Relaxed structures: Pm-3m HoRh(100) on P63mc GaN(11-20)

5 cells of HoRh(100) on 2 of GaN(11-20), with [02-1] along [1-101]; the film is strained by +3.3% and −2.9% in the plane and −0.2% along its normal. The learned potential PET-MAD placed the film on the substrate, for up to three pairs of terminations. DFT then relaxed up to 6 Å on each side of the interface, with the rest of the substrate held and the rest of the film rigid, and the same atoms of each slab alone.

The interface (48 Ga, 20 Ho, 48 N and 20 Rh atoms), relaxed in r2SCAN+rVV10:
136
Lattice="5.1828 5.512 0 -5.1828 5.512 0 0 0 44.8" pbc="T T F"
N 0.658 4.575 6.984
N -1.933 6.446 6.984
N 3.25 6.446 6.984
N 0.658 10.087 6.984
Ga -0.126 0.725 7.212
Ga -2.718 4.783 7.21
Ga 2.465 4.783 7.21
Ga -0.126 6.237 7.212
Ga -0.001 3.653 8.532
Ga -2.591 7.369 8.532
Ga 2.592 7.369 8.532
Ga -0.002 9.165 8.532
N 0.642 1.835 8.571
N -1.95 3.675 8.57
N 3.233 3.675 8.57
N 0.642 7.347 8.571
Ga -0.005 0.911 10.188
Ga -2.597 4.6 10.188
N 0.632 4.583 10.16
Ga 2.586 4.6 10.188
N -1.96 6.439 10.16
Ga -0.005 6.424 10.188
N 3.223 6.439 10.16
N 0.632 10.095 10.16
N 0.639 1.837 11.755
N -1.953 3.675 11.755
Ga 0 3.675 11.755
N 3.23 3.675 11.755
Ga -2.592 7.349 11.755
N 0.639 7.349 11.755
Ga 2.591 7.349 11.755
Ga 0 9.187 11.755
Ga 0 0.919 13.346
Ga -2.592 4.593 13.346
N 0.639 4.593 13.346
Ga 2.591 4.593 13.346
N -1.953 6.431 13.346
Ga 0 6.431 13.346
N 3.23 6.431 13.346
N 0.639 10.105 13.346
N 0.639 1.837 14.937
N -1.953 3.675 14.937
Ga 0 3.675 14.937
N 3.23 3.675 14.937
Ga -2.592 7.349 14.937
N 0.639 7.349 14.937
Ga 2.591 7.349 14.937
Ga 0 9.187 14.937
Ga 0 0.919 16.528
Ga -2.592 4.593 16.528
N 0.639 4.593 16.528
Ga 2.591 4.593 16.528
N -1.953 6.431 16.528
Ga 0 6.431 16.528
N 3.23 6.431 16.528
N 0.639 10.105 16.528
N 0.639 1.837 18.119
N -1.953 3.675 18.119
Ga 0 3.675 18.119
N 3.23 3.675 18.119
Ga -2.592 7.349 18.119
N 0.639 7.349 18.119
Ga 2.591 7.349 18.119
Ga 0 9.187 18.119
Ga -0.002 0.919 19.709
Ga -2.596 4.601 19.703
N 0.641 4.595 19.702
Ga 2.592 4.595 19.712
N -1.956 6.437 19.716
Ga -0.004 6.429 19.698
N 3.231 6.431 19.708
N 0.637 10.11 19.701
N 0.632 1.841 21.302
N -1.959 3.691 21.29
Ga -0.013 3.669 21.277
N 3.233 3.675 21.307
Ga -2.604 7.36 21.307
N 0.643 7.351 21.274
Ga 2.593 7.366 21.29
Ga -0.001 9.181 21.281
N 0.659 4.601 22.846
Ga -0.013 6.421 22.847
Ga -0.005 0.92 22.903
Ga -2.603 4.612 22.895
Ga 2.606 4.614 22.897
N -1.949 6.439 22.899
N 3.239 6.442 22.873
N 0.639 10.118 22.854
N -1.866 3.596 24.338
Ga 0.039 3.655 24.408
N 0.581 7.398 24.377
N 0.742 1.768 24.471
Ga -2.504 7.35 24.534
Ga 2.545 7.352 24.468
Ga -0.011 9.232 24.462
N 3.184 3.794 24.568
Rh 1.873 5.305 25.704
Rh -4.633 5.412 26.119
Rh -0.444 6.738 26.108
Rh -1.856 3.826 26.396
Rh 0.959 2.536 26.479
Ho -1.734 9.162 26.959
Ho 1.206 8.261 27.544
Ho -1.08 1.382 27.613
Ho 0.332 4.806 27.808
Ho -2.789 6.004 27.757
Rh -0.786 7.081 29.337
Rh 0.18 10.347 29.296
Rh 1.232 2.636 29.387
Rh -1.883 3.73 29.393
Rh 2.256 5.988 29.453
Ho -0.843 1.549 30.97
Ho 3.303 3.754 30.97
Ho 0.193 4.856 30.97
Ho -2.917 5.959 30.97
Ho 1.23 8.164 30.97
Rh 1.23 2.652 32.654
Rh -1.88 3.754 32.654
Rh 2.266 5.959 32.654
Rh -0.843 7.061 32.654
Rh 0.193 10.368 32.654
Ho -0.84 1.552 34.361
Ho 3.307 3.756 34.361
Ho 0.197 4.859 34.361
Ho -2.913 5.961 34.361
Ho 1.233 8.166 34.361
Rh 1.229 2.649 36.147
Rh -1.881 3.751 36.147
Rh 2.265 5.956 36.147
Rh -0.844 7.059 36.147
Rh 0.192 10.366 36.147
Ho -0.841 1.548 37.727
Ho 3.305 3.753 37.727
Ho 0.195 4.855 37.727
Ho -2.915 5.957 37.727
Ho 1.232 8.162 37.727

The strained slab of Pm-3m HoRh(100) alone (20 Ho and 20 Rh atoms), relaxed in r2SCAN+rVV10:
40
Lattice="5.1828 5.512 0 -5.1828 5.512 0 0 0 25.6" pbc="T T F"
Rh 1.214 2.661 7.204
Rh -1.898 3.764 7.204
Rh 2.249 5.969 7.204
Rh -0.86 7.07 7.204
Rh 0.178 10.378 7.204
Ho -0.86 1.559 8.444
Ho 3.287 3.764 8.444
Ho 0.177 4.865 8.445
Ho -2.933 5.969 8.446
Ho 1.213 8.173 8.446
Rh 1.214 2.662 10.195
Rh -1.896 3.764 10.195
Rh 2.25 5.969 10.195
Rh -0.859 7.072 10.195
Rh 0.177 10.379 10.195
Ho -0.859 1.561 11.791
Ho 3.287 3.766 11.791
Ho 0.178 4.868 11.791
Ho -2.932 5.971 11.791
Ho 1.214 8.175 11.791
Rh 1.214 2.663 13.475
Rh -1.895 3.766 13.475
Rh 2.251 5.971 13.475
Rh -0.859 7.073 13.475
Rh 0.178 10.38 13.475
Ho -0.855 1.563 15.182
Ho 3.291 3.768 15.182
Ho 0.181 4.87 15.182
Ho -2.928 5.973 15.182
Ho 1.218 8.178 15.182
Rh 1.213 2.661 16.969
Rh -1.896 3.763 16.969
Rh 2.25 5.968 16.969
Rh -0.86 7.07 16.969
Rh 0.177 10.377 16.969
Ho -0.857 1.559 18.549
Ho 3.289 3.764 18.549
Ho 0.18 4.867 18.549
Ho -2.93 5.969 18.549
Ho 1.216 8.174 18.549

The interface (48 Ga, 20 Ho, 48 N and 20 Rh atoms), relaxed in r2SCAN+rVV10:
136
Lattice="5.1828 5.512 0 -5.1828 5.512 0 0 0 44.8" pbc="T T F"
N 0.658 4.575 6.816
N -1.933 6.446 6.816
N 3.25 6.446 6.816
N 0.658 10.087 6.816
Ga -0.126 0.725 7.044
Ga -2.718 4.783 7.042
Ga 2.465 4.783 7.042
Ga -0.126 6.237 7.044
N 0.642 1.835 8.403
N -1.95 3.675 8.403
Ga -0.001 3.653 8.364
N 3.233 3.675 8.403
N 0.642 7.347 8.403
Ga -2.591 7.369 8.364
Ga 2.592 7.369 8.364
Ga -0.002 9.165 8.364
Ga -0.005 0.911 10.02
Ga -2.597 4.6 10.02
N 0.632 4.583 9.992
Ga 2.586 4.6 10.02
N -1.96 6.439 9.992
Ga -0.005 6.424 10.02
N 3.223 6.439 9.992
N 0.632 10.095 9.992
N 0.639 1.837 11.587
N -1.953 3.675 11.587
Ga 0 3.675 11.587
N 3.23 3.675 11.587
Ga -2.592 7.349 11.587
N 0.639 7.349 11.587
Ga 2.591 7.349 11.587
Ga 0 9.187 11.587
Ga 0 0.919 13.178
Ga -2.592 4.593 13.178
N 0.639 4.593 13.178
Ga 2.591 4.593 13.178
N -1.953 6.431 13.178
Ga 0 6.431 13.178
N 3.23 6.431 13.178
N 0.639 10.105 13.178
N 0.639 1.837 14.769
N -1.953 3.675 14.769
Ga 0 3.675 14.769
N 3.23 3.675 14.769
Ga -2.592 7.349 14.769
N 0.639 7.349 14.769
Ga 2.591 7.349 14.769
Ga 0 9.187 14.769
Ga 0 0.919 16.36
Ga -2.592 4.593 16.36
N 0.639 4.593 16.36
Ga 2.591 4.593 16.36
N -1.953 6.431 16.36
Ga 0 6.431 16.36
N 3.23 6.431 16.36
N 0.639 10.105 16.36
N 0.639 1.837 17.952
N -1.953 3.675 17.952
Ga 0 3.675 17.952
N 3.23 3.675 17.952
Ga -2.592 7.349 17.952
N 0.639 7.349 17.952
Ga 2.591 7.349 17.952
Ga 0 9.187 17.952
Ga -0.003 0.916 19.525
Ga -2.59 4.596 19.547
N 0.638 4.594 19.543
Ga 2.587 4.592 19.546
N -1.95 6.429 19.542
N 3.229 6.428 19.519
N 0.638 10.102 19.536
Ga -0.002 6.426 19.55
N 0.653 1.848 21.084
N -1.952 3.687 21.15
Ga 0.003 3.681 21.142
N 3.225 3.666 21.141
Ga -2.584 7.346 21.135
Ga 2.568 7.365 21.083
Ga -0.009 9.165 21.111
N 0.624 7.338 21.152
Ga 0.01 0.902 22.635
N 3.254 6.388 22.579
N 0.627 4.603 22.742
Ga 2.589 4.564 22.742
N 0.646 10.1 22.665
Ga -2.59 4.617 22.753
N -1.958 6.468 22.764
Ga 0.009 6.462 22.817
N 0.54 1.835 24.203
Ga 2.813 7.287 24.185
Ga -0.102 3.658 24.348
Ga 0.161 9.273 24.32
N -2.081 3.736 24.406
N 0.712 7.29 24.433
Ga -2.702 7.394 24.355
N 3.151 3.786 24.469
Ho 1.684 5.255 25.84
Ho 0.014 1.102 26.267
Ho -1.631 5.294 26.28
Ho 1.936 8.205 26.505
Ho -1.24 8.654 26.578
Rh -0.934 3.251 28.11
Rh 3.24 5.523 28.115
Rh 0.123 6.618 28.121
Rh -3.095 7.529 28.145
Rh -4.093 4.564 28.164
Ho 1.162 4.382 29.575
Ho -1.964 5.472 29.748
Ho 0.066 1.091 29.776
Ho 2.155 7.715 29.776
Ho -0.961 8.782 29.815
Rh -0.957 3.287 31.424
Rh -4.067 4.389 31.424
Rh 3.189 5.492 31.424
Rh 0.079 6.594 31.424
Rh -3.03 7.697 31.424
Ho 0.079 1.082 33.108
Ho 1.116 4.389 33.108
Ho -1.994 5.492 33.108
Ho 2.152 7.697 33.108
Ho -0.957 8.799 33.108
Rh -0.959 3.285 34.745
Rh -4.068 4.388 34.745
Rh 3.188 5.49 34.745
Rh 0.078 6.592 34.745
Rh -3.032 7.695 34.745
Ho 0.078 1.076 36.521
Ho 1.115 4.383 36.521
Ho -1.995 5.486 36.521
Ho 2.151 7.691 36.521
Ho -0.959 8.793 36.521
Rh -0.959 3.28 37.84
Rh -4.069 4.382 37.84
Rh 3.187 5.484 37.84
Rh 0.078 6.587 37.84
Rh -3.032 7.689 37.84

The strained slab of Pm-3m HoRh(100) alone (20 Ho and 20 Rh atoms), relaxed in r2SCAN+rVV10:
40
Lattice="5.1828 5.512 0 -5.1828 5.512 0 0 0 25.6" pbc="T T F"
Ho 0.051 1.107 7.184
Ho 1.087 4.414 7.184
Ho -2.023 5.517 7.184
Ho 2.124 7.722 7.184
Ho -0.986 8.824 7.184
Rh -0.987 3.312 8.673
Rh -4.096 4.415 8.673
Rh 3.16 5.517 8.673
Rh 0.05 6.62 8.673
Rh -3.06 7.722 8.673
Ho 0.05 1.108 10.479
Ho 1.086 4.415 10.479
Ho -2.023 5.518 10.479
Ho 2.123 7.723 10.479
Ho -0.987 8.825 10.479
Rh -0.987 3.313 12.124
Rh -4.097 4.415 12.124
Rh 3.159 5.518 12.124
Rh 0.049 6.62 12.124
Rh -3.06 7.723 12.124
Ho 0.049 1.108 13.808
Ho 1.086 4.415 13.808
Ho -2.024 5.518 13.808
Ho 2.123 7.723 13.808
Ho -0.987 8.825 13.808
Rh -0.988 3.311 15.444
Rh -4.098 4.414 15.444
Rh 3.158 5.516 15.444
Rh 0.048 6.619 15.444
Rh -3.061 7.721 15.444
Ho 0.048 1.102 17.221
Ho 1.085 4.41 17.221
Ho -2.025 5.512 17.221
Ho 2.121 7.717 17.221
Ho -0.988 8.819 17.221
Rh -0.989 3.306 18.54
Rh -4.098 4.408 18.54
Rh 3.158 5.51 18.54
Rh 0.048 6.613 18.54
Rh -3.062 7.715 18.54
